Relaxed structures from a DFT study of gaseous SiCl(OMe)3; name: chlorotrimethoxysilane

They can include metastable forms and fragments. An ion may have rearranged or come apart. Learned potentials proposed many of the starting structures.

The cation of SiCl(OMe)3 (3 C, 1 Cl, 9 H, 3 O and 1 Si atoms, charge +1, doublet), relaxed in ωB97X-D3(BJ):
17
pbc="F F F"
Si -0.286 0.444 -0.145
Cl -1.164 2.143 -0.686
C -2.399 -1.244 -0.724
O -1.008 -0.897 -0.567
H -2.982 -0.362 -1.026
H -2.459 -2.014 -1.503
H -2.777 -1.645 0.226
C 1.938 -0.791 -1.286
O 1.236 0.379 -1.014
H 1.425 -1.699 -0.941
H 2.069 -0.793 -2.395
H 2.967 -0.666 -0.895
C 0.702 1.491 2.232
O 0.391 0.438 1.303
H 0.313 2.456 1.877
H 1.793 1.536 2.35
H 0.242 1.226 3.194

The anion of SiCl(OMe)3 (3 C, 1 Cl, 9 H, 3 O and 1 Si atoms, charge -1, doublet), relaxed in ωB97X-D3(BJ):
17
pbc="F F F"
Si 0.952 0.097 0.165
Cl 1.696 2.434 -0.303
C 0.104 -2.453 0.501
O 1.095 -1.491 0.776
H 0.287 -3.349 1.125
H -0.91 -2.073 0.729
H 0.117 -2.76 -0.562
C 0.021 0.596 -2.344
O 0.624 -0.285 -1.432
H 0.753 1.307 -2.764
H -0.416 0.001 -3.168
H -0.783 1.187 -1.87
C -0.705 1.385 1.868
O -0.565 0.582 0.726
H -0.127 2.322 1.774
H -0.37 0.862 2.786
H -1.773 1.64 1.994
